Relaxed structures: F-43m GaP(110) on C2/c PrNbO4(010)

4 cells of GaP(110) on 3 of PrNbO4(010), with [1-10] along [102]; the film is strained by +4.0% and −1.8% in the plane and −0.4% along its normal. The learned potential PET-MAD placed the film on the substrate, for up to three pairs of terminations. DFT then relaxed up to 6 Å on each side of the interface, with the rest of the substrate held and the rest of the film rigid, and the same atoms of each slab alone.

The interface (40 Ga, 24 Nb, 96 O, 40 P and 24 Pr atoms), relaxed in r2SCAN+rVV10:
224
Lattice="5.5567 5.4778 0 -10.0133 5.4778 0 0 0 56" pbc="T T F"
O 0.321 1.069 7.431
O -7.74 4.428 7.431
O -2.55 4.428 7.431
O 2.64 4.428 7.431
O -4.502 6.546 7.431
O 0.688 6.546 7.431
Pr -1.117 2.744 8.306
Pr -5.941 8.222 8.306
Pr -0.751 8.222 8.306
Nb -8.718 5.485 8.549
Nb -3.528 5.485 8.549
Nb 1.662 5.485 8.549
O -4.75 4.215 9.354
O 0.44 4.215 9.354
O -7.488 6.748 9.354
O -2.298 6.748 9.354
O 2.892 6.748 9.354
O -4.383 9.693 9.354
O -0.148 1.328 10.153
O -7.267 4.154 10.152
O -2.077 4.154 10.152
O 3.113 4.154 10.152
O -4.971 6.806 10.153
O 0.219 6.806 10.153
Nb -6.121 5.481 10.934
Nb -0.931 5.481 10.934
Nb 4.259 5.481 10.934
Pr -3.707 2.743 11.246
Pr 1.483 2.743 11.246
Pr -3.341 8.221 11.246
O -4.941 4.66 12.103
O 0.249 4.66 12.103
O -7.305 6.297 12.101
O -2.115 6.297 12.101
O 3.075 6.297 12.101
O -4.574 10.138 12.103
O 0.081 1.91 13.149
O -2.309 3.568 13.149
O 2.881 3.567 13.149
O -4.743 7.388 13.149
O 0.447 7.388 13.149
O -1.942 9.045 13.149
Pr -8.716 5.478 14.036
Pr -3.526 5.478 14.036
Pr 1.664 5.478 14.036
Nb -1.114 2.739 14.295
Nb -5.937 8.217 14.295
Nb -0.747 8.217 14.295
O -2.222 1.425 15.13
O -5.196 4.053 15.13
O -0.006 4.053 15.13
O -7.045 6.903 15.13
O -1.855 6.903 15.13
O -4.83 9.53 15.13
O 0.373 1.425 15.877
O -2.601 4.053 15.877
O 2.589 4.053 15.877
O -4.45 6.903 15.877
O 0.74 6.903 15.877
O -2.235 9.53 15.877
Nb -3.709 2.739 16.712
Nb 1.481 2.739 16.712
Nb -3.342 8.217 16.712
Pr -6.121 5.478 16.971
Pr -0.931 5.478 16.971
Pr 4.259 5.478 16.971
O -2.514 1.91 17.858
O -4.904 3.567 17.858
O 0.286 3.567 17.858
O -7.338 7.388 17.858
O -2.148 7.388 17.858
O -4.537 9.045 17.858
O 0.103 0.829 18.838
O -7.521 4.649 18.838
O -2.331 4.649 18.838
O 2.859 4.649 18.838
O -4.721 6.306 18.838
O 0.47 6.306 18.838
Pr -1.114 2.739 19.725
Pr -5.937 8.217 19.725
Pr -0.747 8.217 19.725
Nb -8.716 5.478 19.984
Nb -3.526 5.478 19.984
Nb 1.664 5.478 19.984
O -4.634 4.164 20.819
O 0.556 4.164 20.819
O -7.608 6.791 20.819
O -2.418 6.791 20.819
O 2.772 6.791 20.819
O -4.267 9.642 20.819
O -0.19 1.314 21.566
O -7.229 4.164 21.566
O -2.039 4.164 21.566
O 3.151 4.164 21.566
O -5.013 6.791 21.566
O 0.177 6.791 21.566
Nb -6.121 5.478 22.401
Nb -0.931 5.478 22.401
Nb 4.259 5.478 22.401
Pr -3.709 2.739 22.66
Pr 1.481 2.739 22.66
Pr -3.342 8.217 22.66
O -4.926 4.649 23.547
O 0.264 4.649 23.547
O -7.316 6.306 23.547
O -2.126 6.306 23.547
O 3.065 6.306 23.547
O -4.559 10.127 23.547
O 0.059 1.876 24.509
O -2.306 3.579 24.511
O 0.44 7.41 24.533
O 2.894 3.543 24.569
O -4.765 7.397 24.58
O -1.937 9.057 24.557
Pr -8.714 5.471 25.443
Pr -3.556 5.486 25.426
Pr 1.681 5.48 25.391
Nb -1.122 2.729 25.65
Nb -0.749 8.216 25.707
Nb -5.939 8.221 25.759
O 0.077 4.016 26.416
O -2.298 1.46 26.486
O -1.915 6.902 26.455
O -4.773 9.519 26.541
O -5.169 4.054 26.563
O -7.118 6.925 26.603
O 0.249 1.431 27.241
O -2.472 4.045 27.212
O 0.6 6.933 27.204
O 2.689 4.042 27.269
O -4.568 6.945 27.327
O -2.153 9.501 27.33
Nb 1.452 2.739 28.003
Nb -3.72 2.754 27.971
Nb -3.368 8.238 28.129
Pr -0.894 5.447 28.223
Pr 4.205 5.526 28.418
Pr -6.16 5.515 28.493
O -2.849 1.725 29.115
O 0.395 3.733 29.055
O -2.252 7.08 29.167
O -4.364 9.237 29.239
O -4.599 3.773 29.274
O -7.649 7.262 29.37
P -0.465 1.804 31.044
P 2.388 4.673 31
P -4.468 6.292 31.101
P -1.56 9.255 31.103
Ga 1.802 2.379 31.25
Ga -2.265 7.024 31.21
Ga -4.81 3.98 31.281
Ga 4.476 5.196 31.791
P -1.002 5.497 32.74
Ga -1.409 3.065 32.83
Ga 1.354 5.8 32.835
P -3.725 2.682 32.899
Ga -7.78 4.521 33.175
P -7.373 6.832 33.169
Ga -5.09 7.124 33.166
P -4.482 9.419 33.31
P -0.593 2.086 34.894
Ga -4.571 3.711 34.908
P 2.173 4.817 34.892
Ga -1.79 6.454 34.862
Ga 1.718 2.464 34.994
Ga 4.496 5.192 35.019
P -4.104 6.06 34.984
P -1.321 8.821 34.978
P -3.734 2.705 36.858
Ga -1.421 3.08 36.858
Ga -7.817 4.45 36.858
P -0.956 5.444 36.858
Ga 1.357 5.819 36.858
P -7.351 6.814 36.858
Ga -5.039 7.189 36.858
P -4.573 9.553 36.858
P -0.536 2.021 38.773
Ga 1.777 2.396 38.772
Ga -4.619 3.765 38.772
P 2.242 4.759 38.773
Ga 4.555 5.135 38.772
P -4.154 6.129 38.773
Ga -1.841 6.504 38.772
P -1.375 8.868 38.773
P -3.734 2.705 40.687
Ga -1.421 3.08 40.687
Ga -7.817 4.45 40.687
P -0.956 5.444 40.687
Ga 1.357 5.819 40.687
P -7.351 6.814 40.687
Ga -5.039 7.189 40.687
P -4.573 9.553 40.687
P -0.536 2.021 42.602
Ga 1.777 2.396 42.602
Ga -4.619 3.765 42.602
P 2.242 4.759 42.602
Ga 4.555 5.135 42.602
P -4.154 6.129 42.602
Ga -1.841 6.504 42.602
P -1.375 8.868 42.602
P -3.751 2.72 44.527
Ga -1.43 3.092 44.493
Ga -7.826 4.461 44.493
P -0.972 5.459 44.527
Ga 1.348 5.831 44.493
P -7.368 6.828 44.527
Ga -5.047 7.2 44.493
P -4.59 9.567 44.527
P -0.544 2.014 46.418
P 2.234 4.753 46.418
P -4.162 6.122 46.418
P -1.383 8.861 46.418
Ga 1.766 2.388 46.494
Ga -4.63 3.758 46.494
Ga 4.544 5.127 46.494
Ga -1.851 6.496 46.494
Ga -1.684 3.362 47.936
Ga -8.08 4.732 47.936
Ga 1.094 6.101 47.936
Ga -5.302 7.471 47.936
P -3.854 2.804 48.529
P -1.075 5.543 48.529
P -7.471 6.913 48.529
P -4.693 9.651 48.529

The strained slab of F-43m GaP(110) alone (40 Ga and 40 P atoms), relaxed in r2SCAN+rVV10:
80
Lattice="5.5567 5.4778 0 -10.0133 5.4778 0 0 0 30.72" pbc="T T F"
P -0.676 2.127 6.561
P 2.102 4.867 6.561
P -4.291 6.236 6.561
P -1.514 8.974 6.561
Ga 1.494 2.686 7.154
Ga -4.902 4.056 7.154
Ga 4.271 5.424 7.155
Ga -2.123 6.794 7.155
Ga -1.451 3.081 8.597
Ga -7.848 4.452 8.597
Ga 1.327 5.822 8.598
Ga -5.07 7.19 8.597
P -3.763 2.708 8.674
P -0.983 5.446 8.675
P -7.38 6.816 8.673
P -4.601 9.554 8.673
P -0.572 2.044 10.565
Ga 1.748 2.417 10.598
Ga -4.648 3.786 10.598
P 2.206 4.784 10.565
Ga 4.527 5.155 10.597
P -4.19 6.152 10.564
Ga -1.871 6.524 10.598
P -1.412 8.891 10.563
P -3.755 2.714 12.488
Ga -1.443 3.089 12.488
Ga -7.839 4.459 12.488
P -0.977 5.453 12.488
Ga 1.336 5.828 12.488
P -7.373 6.822 12.488
Ga -5.06 7.198 12.488
P -4.594 9.561 12.488
P -0.557 2.029 14.403
Ga 1.755 2.405 14.403
Ga -4.641 3.774 14.403
P 2.221 4.768 14.403
Ga 4.534 5.144 14.403
P -4.175 6.138 14.403
Ga -1.862 6.513 14.403
P -1.396 8.877 14.403
P -3.755 2.714 16.318
Ga -1.443 3.089 16.317
Ga -7.839 4.459 16.317
P -0.977 5.453 16.318
Ga 1.336 5.828 16.317
P -7.373 6.822 16.318
Ga -5.06 7.198 16.317
P -4.594 9.561 16.318
P -0.557 2.029 18.232
Ga 1.755 2.405 18.232
Ga -4.641 3.774 18.232
P 2.221 4.768 18.232
Ga 4.534 5.144 18.232
P -4.175 6.138 18.232
Ga -1.862 6.513 18.232
P -1.396 8.877 18.232
Ga -1.451 3.101 20.123
Ga -7.847 4.47 20.123
Ga 1.327 5.84 20.123
Ga -5.069 7.209 20.123
P -3.772 2.729 20.157
P -0.994 5.468 20.157
P -7.389 6.837 20.157
P -4.611 9.576 20.157
P -0.565 2.023 22.048
P 2.213 4.762 22.048
P -4.183 6.131 22.048
P -1.404 8.87 22.048
Ga 1.745 2.397 22.124
Ga -4.651 3.766 22.124
Ga 4.523 5.136 22.124
Ga -1.873 6.505 22.124
Ga -1.705 3.371 23.567
Ga -8.101 4.74 23.567
Ga 1.073 6.11 23.567
Ga -5.323 7.479 23.567
P -3.875 2.813 24.159
P -1.096 5.552 24.159
P -7.492 6.921 24.159
P -4.714 9.66 24.159
